Relaxed crystal structures

V6ZnSn (P4/mmm), relaxed in r2SCAN:
{"group": "P4/mmm", "cell": {"a": 4.371, "c": 6.182}, "sites": [["V", "1a", 0, 0, 0], ["V", "1d", 0.5, 0.5, 0.5], ["V", "4i", 0, 0.5, 0.2618], ["Zn", "1b", 0, 0, 0.5], ["Sn", "1c", 0.5, 0.5, 0]]}

V6ZnSn (Pm-3), relaxed in r2SCAN:
{"group": "Pm-3", "cell": {"a": 4.925}, "sites": [["Sn", "1a", 0, 0, 0], ["Zn", "1b", 0.5, 0.5, 0.5], ["V", "6f", 0.2566, 0, 0.5]]}

V6ZnSn (I41/amd), relaxed in r2SCAN:
{"group": "I4_1/amd", "origin": 1, "cell": {"a": 6.182, "c": 12.375}, "sites": [["Zn", "4a", 0, 0, 0], ["Sn", "4b", 0, 0, 0.5], ["V", "8e", 0, 0, 0.2496], ["V", "16f", 0.2357, 0.25, 0.125]]}

V6ZnSn (R-3m), relaxed in r2SCAN:
{"group": "R-3m", "cell": {"a": 4.369, "c": 21.482}, "sites": [["Zn", "3a", 0, 0, 0], ["Sn", "3b", 0, 0, 0.5], ["V", "6c", 0, 0, 0.1211], ["V", "6c", 0, 0, 0.2519], ["V", "6c", 0, 0, 0.3721]]}

V6ZnSn (Amm2), relaxed in r2SCAN:
{"group": "Amm2", "cell": {"a": 4.351, "b": 5.949, "c": 8.97}, "sites": [["V", "2a", 0, 0, 0], ["V", "2b", 0.5, 0, 0.2582], ["V", "4d", 0, 0.2283, 0.2337], ["V", "4e", 0.5, 0.2486, 0.0263], ["Zn", "2a", 0, 0, 0.4821], ["Sn", "2b", 0.5, 0, 0.7794]]}

V6ZnSn (Pmma), no spin, relaxed in r2SCAN:
{"group": "Pmma", "cell": {"a": 4.352, "b": 5.867, "c": 8.934}, "sites": [["Sn", "2e", 0.25, 0, 0.1543], ["V", "2e", 0.25, 0, 0.628], ["V", "4k", 0.25, 0.2568, 0.4045], ["Zn", "2f", 0.25, 0.5, 0.6524], ["V", "2f", 0.25, 0.5, 0.1306], ["V", "4k", 0.25, 0.2699, 0.8922]]}

V7Sn (Im-3m), relaxed in r2SCAN:
{"group": "Im-3m", "cell": {"a": 6.13}, "sites": [["Sn", "2a", 0, 0, 0], ["V", "6b", 0, 0.5, 0.5], ["V", "8c", 0.25, 0.25, 0.25]]}

V6ZnSn (Pmm2), relaxed in r2SCAN:
{"group": "Pmm2", "cell": {"a": 4.417, "b": 5.394, "c": 4.959}, "sites": [["Sn", "1a", 0, 0, 0], ["V", "1b", 0, 0.5, 0.0056], ["V", "2g", 0, 0.2564, 0.493], ["Zn", "1d", 0.5, 0.5, 0.6953], ["V", "1c", 0.5, 0, 0.6662], ["V", "2h", 0.5, 0.2699, 0.2134]]}

V6ZnSn (Pmm2), no spin, relaxed in r2SCAN:
{"group": "Pmm2", "cell": {"a": 4.327, "b": 5.3, "c": 5.019}, "sites": [["Sn", "1a", 0, 0, 0], ["V", "1b", 0, 0.5, -0.0112], ["V", "2g", 0, 0.2415, 0.4924], ["Zn", "1d", 0.5, 0.5, 0.6897], ["V", "1c", 0.5, 0, 0.6792], ["V", "2h", 0.5, 0.2734, 0.2083]]}

V6ZnSn (P4/mmm), relaxed in r2SCAN:
{"group": "P4/mmm", "cell": {"a": 4.398, "c": 6.098}, "sites": [["V", "1a", 0, 0, 0], ["V", "1c", 0.5, 0.5, 0], ["V", "4i", 0, 0.5, 0.2206], ["Zn", "1b", 0, 0, 0.5], ["Sn", "1d", 0.5, 0.5, 0.5]]}
